Relaxed structures: P-6m2 InSe(0001) on Pmc21 ScAlN2(010) [wurtzite (10-10)]

5 cells of InSe(0001) on 4 of ScAlN2(010), with [10-10] along [100]; the film is strained by −2.0% and −4.7% in the plane and +2.3% along its normal. The learned potential PET-MAD placed the film on the substrate, for up to three pairs of terminations. DFT then relaxed up to 6 Å on each side of the interface, with the rest of the substrate held and the rest of the film rigid, and the same atoms of each slab alone.

The interface (32 Al, 40 In, 64 N, 32 Sc and 40 Se atoms), relaxed in r2SCAN+rVV10:
208
Lattice="-6.6435 0 0 -3.3217 -9.8678 0 0 0 69.12" pbc="T T F"
Sc -6.649 -4.965 6.839
Sc -3.327 -4.965 6.839
Sc -6.649 -0.031 6.839
Sc -3.327 -0.031 6.839
N -6.65 -7.006 6.864
N -3.328 -7.006 6.864
N -6.65 -2.072 6.864
N -3.328 -2.072 6.864
Al -8.311 -7.435 7.701
Al -4.989 -7.435 7.701
Al -4.989 -2.501 7.701
Al -1.668 -2.501 7.701
N -8.311 -9.357 7.846
N -4.989 -9.357 7.846
N -4.989 -4.423 7.846
N -1.667 -4.423 7.846
N -8.31 -6.898 9.515
N -4.988 -6.898 9.515
N -4.988 -1.964 9.515
N -1.666 -1.964 9.515
Al -8.309 -5.023 9.635
Al -4.988 -5.023 9.635
Al -4.988 -0.09 9.635
Al -1.666 -0.09 9.635
N -6.648 -9.559 10.54
N -3.326 -9.559 10.54
N -6.648 -4.625 10.54
N -3.326 -4.625 10.54
Sc -6.647 -7.395 10.588
Sc -3.325 -7.395 10.588
Sc -6.647 -2.461 10.588
Sc -3.325 -2.461 10.588
Sc -6.644 -9.865 12.657
Sc -3.322 -9.865 12.657
N -6.644 -7.093 12.704
N -3.322 -7.093 12.704
Sc -6.644 -4.931 12.657
Sc -3.322 -4.931 12.657
N -6.644 -2.159 12.704
N -3.322 -2.159 12.704
Al -8.304 -7.493 13.632
Al -4.983 -7.493 13.632
Al -4.983 -2.559 13.632
Al -1.661 -2.559 13.632
N -8.304 -9.371 13.751
N -4.983 -9.371 13.751
N -4.983 -4.437 13.751
N -1.661 -4.437 13.751
N -8.304 -6.904 15.403
N -4.983 -6.904 15.403
N -4.983 -1.97 15.403
N -1.661 -1.97 15.403
Al -8.304 -5.026 15.522
Al -4.983 -5.026 15.522
Al -4.983 -0.092 15.522
Al -1.661 -0.092 15.522
N -6.644 -9.56 16.449
N -3.322 -9.56 16.449
N -6.644 -4.626 16.449
N -3.322 -4.626 16.449
Sc -6.644 -7.398 16.497
Sc -3.322 -7.398 16.497
Sc -6.644 -2.464 16.497
Sc -3.322 -2.464 16.497
Sc -6.644 -9.865 18.572
Sc -3.322 -9.865 18.572
N -6.644 -7.093 18.62
N -3.322 -7.093 18.62
Sc -6.644 -4.931 18.572
Sc -3.322 -4.931 18.572
N -6.644 -2.159 18.62
N -3.322 -2.159 18.62
Al -8.304 -7.493 19.547
Al -4.983 -7.493 19.547
Al -4.983 -2.559 19.547
Al -1.661 -2.559 19.547
N -8.304 -9.371 19.666
N -4.983 -9.371 19.666
N -4.983 -4.437 19.666
N -1.661 -4.437 19.666
N -8.304 -6.904 21.319
N -4.983 -6.904 21.319
N -4.983 -1.97 21.319
N -1.661 -1.97 21.319
Al -8.304 -5.026 21.437
Al -4.983 -5.026 21.437
Al -4.983 -0.092 21.437
Al -1.661 -0.092 21.437
N -6.644 -9.56 22.365
N -3.322 -9.56 22.365
Sc -6.644 -7.398 22.412
Sc -3.322 -7.398 22.412
N -6.644 -4.626 22.365
N -3.322 -4.626 22.365
Sc -6.644 -2.464 22.412
Sc -3.322 -2.464 22.412
Sc -6.643 -9.864 24.481
Sc -3.324 -9.864 24.481
N -6.643 -7.087 24.534
N -3.324 -7.088 24.534
Sc -6.646 -4.931 24.481
Sc -3.322 -4.931 24.481
N -6.644 -2.155 24.533
N -3.324 -2.155 24.533
Al -8.305 -7.494 25.45
Al -1.662 -2.562 25.445
N -8.306 -9.372 25.549
Al -4.984 -7.492 25.456
Al -4.984 -2.561 25.455
N -4.984 -9.368 25.554
N -4.984 -4.439 25.551
N -1.663 -4.439 25.556
N -8.304 -6.905 27.241
N -1.661 -1.965 27.232
N -4.984 -6.902 27.256
Al -4.986 -4.987 27.347
N -4.986 -1.97 27.252
Al -4.985 -0.057 27.347
Al -8.305 -4.991 27.359
Al -1.662 -0.05 27.354
N -6.649 -9.476 28.178
N -3.32 -9.472 28.178
N -6.643 -4.529 28.177
N -3.326 -4.529 28.178
Sc -6.648 -7.429 28.3
Sc -3.316 -7.428 28.3
Sc -6.658 -2.478 28.294
Sc -3.308 -2.476 28.292
Se -4.985 -4.5 30.742
Se -8.341 -6.533 30.828
Se -4.991 -0.612 30.77
Se -5 -8.384 30.851
Se -1.705 -2.518 30.879
In -7.184 -4.534 32.147
In -7.259 -8.514 32.199
In -3.955 -6.405 32.246
In -0.559 -0.524 32.171
In -4.008 -2.563 32.253
In -7.287 -8.465 34.991
In -3.954 -6.479 35.009
In -7.296 -4.515 34.964
In -3.952 -2.54 35.011
In -0.646 -0.559 34.977
Se -5.042 -8.459 36.33
Se -8.363 -6.485 36.33
Se -5.042 -4.511 36.33
Se -1.72 -2.538 36.33
Se -5.042 -0.564 36.33
Se -7.263 -8.451 39.511
Se -3.941 -6.478 39.511
Se -7.263 -4.504 39.511
Se -3.941 -2.531 39.511
Se -0.619 -0.557 39.511
In -2.859 -8.451 40.851
In -6.181 -6.478 40.851
In -2.859 -4.504 40.851
In -6.181 -2.53 40.851
In -2.859 -0.557 40.851
In -2.862 -8.456 43.63
In -6.184 -6.483 43.63
In -2.862 -4.509 43.63
In -6.184 -2.536 43.63
In -2.862 -0.562 43.63
Se -7.266 -8.455 44.971
Se -3.944 -6.482 44.971
Se -7.266 -4.508 44.971
Se -3.944 -2.535 44.971
Se -0.622 -0.561 44.971
Se -5.037 -8.454 48.153
Se -8.359 -6.481 48.153
Se -5.037 -4.507 48.153
Se -1.716 -2.534 48.153
Se -5.037 -0.56 48.153
In -7.278 -8.454 49.492
In -3.957 -6.481 49.492
In -7.278 -4.507 49.492
In -3.957 -2.533 49.492
In -0.635 -0.56 49.492
In -7.282 -8.459 52.272
In -3.96 -6.486 52.272
In -7.282 -4.512 52.272
In -3.96 -2.539 52.272
In -0.639 -0.565 52.272
Se -5.042 -8.459 53.611
Se -8.363 -6.485 53.611
Se -5.042 -4.511 53.611
Se -1.72 -2.538 53.611
Se -5.042 -0.564 53.611
Se -7.263 -8.451 56.792
Se -3.941 -6.478 56.792
Se -7.263 -4.504 56.792
Se -3.941 -2.531 56.792
Se -0.619 -0.557 56.792
In -2.859 -8.451 58.133
In -6.181 -6.478 58.133
In -2.859 -4.504 58.133
In -6.181 -2.53 58.133
In -2.859 -0.557 58.133
In -2.861 -8.455 60.911
In -6.182 -6.481 60.911
In -2.861 -4.508 60.911
In -6.183 -2.534 60.911
In -2.861 -0.56 60.911
Se -7.263 -8.456 62.25
Se -3.941 -6.482 62.25
Se -7.263 -4.508 62.25
Se -3.941 -2.535 62.25
Se -0.619 -0.561 62.25

The strained slab of P-6m2 InSe(0001) alone (40 In and 40 Se atoms), relaxed in r2SCAN+rVV10:
80
Lattice="-6.6435 0 0 -3.3217 -9.8678 0 0 0 44.8" pbc="T T F"
Se -5.021 -8.448 6.712
Se -8.343 -6.475 6.712
Se -5.022 -4.501 6.713
Se -1.7 -2.526 6.711
Se -5.022 -0.553 6.711
In -7.262 -8.449 8.052
In -3.941 -6.475 8.053
In -7.263 -4.501 8.052
In -3.941 -2.528 8.052
In -0.619 -0.554 8.052
In -7.262 -8.445 10.832
In -3.94 -6.471 10.832
In -7.262 -4.498 10.832
In -3.94 -2.524 10.832
In -0.618 -0.551 10.832
Se -5.021 -8.445 12.169
Se -8.342 -6.471 12.169
Se -5.021 -4.498 12.169
Se -1.699 -2.524 12.169
Se -5.021 -0.551 12.169
Se -7.242 -8.438 15.35
Se -3.92 -6.464 15.35
Se -7.242 -4.491 15.35
Se -3.92 -2.517 15.35
Se -0.598 -0.544 15.35
In -9.481 -8.438 16.69
In -6.16 -6.464 16.69
In -2.838 -4.491 16.69
In -6.16 -2.517 16.69
In -2.838 -0.543 16.69
In -9.484 -8.443 19.469
In -6.162 -6.469 19.469
In -2.841 -4.496 19.469
In -6.162 -2.522 19.469
In -2.841 -0.549 19.469
Se -7.245 -8.442 20.809
Se -3.923 -6.468 20.809
Se -7.245 -4.495 20.809
Se -3.923 -2.521 20.809
Se -0.601 -0.548 20.809
Se -5.016 -8.441 23.992
Se -8.338 -6.467 23.992
Se -5.016 -4.494 23.992
Se -1.695 -2.52 23.992
Se -5.016 -0.547 23.992
In -7.257 -8.441 25.331
In -3.935 -6.467 25.331
In -7.257 -4.494 25.331
In -3.935 -2.52 25.331
In -0.614 -0.546 25.331
In -7.261 -8.446 28.111
In -3.939 -6.472 28.111
In -7.261 -4.499 28.111
In -3.939 -2.525 28.111
In -0.618 -0.552 28.111
Se -5.021 -8.445 29.45
Se -8.342 -6.471 29.45
Se -5.021 -4.498 29.45
Se -1.699 -2.524 29.45
Se -5.021 -0.551 29.45
Se -7.242 -8.438 32.631
Se -3.92 -6.464 32.631
Se -7.242 -4.491 32.631
Se -3.92 -2.517 32.631
Se -0.598 -0.544 32.631
In -9.481 -8.438 33.971
In -6.16 -6.464 33.971
In -2.838 -4.491 33.971
In -6.16 -2.517 33.971
In -2.838 -0.543 33.971
In -9.483 -8.441 36.75
In -6.161 -6.468 36.75
In -2.84 -4.494 36.75
In -6.161 -2.521 36.75
In -2.84 -0.547 36.75
Se -7.242 -8.442 38.089
Se -3.92 -6.469 38.089
Se -7.242 -4.495 38.089
Se -3.92 -2.522 38.089
Se -0.598 -0.548 38.089
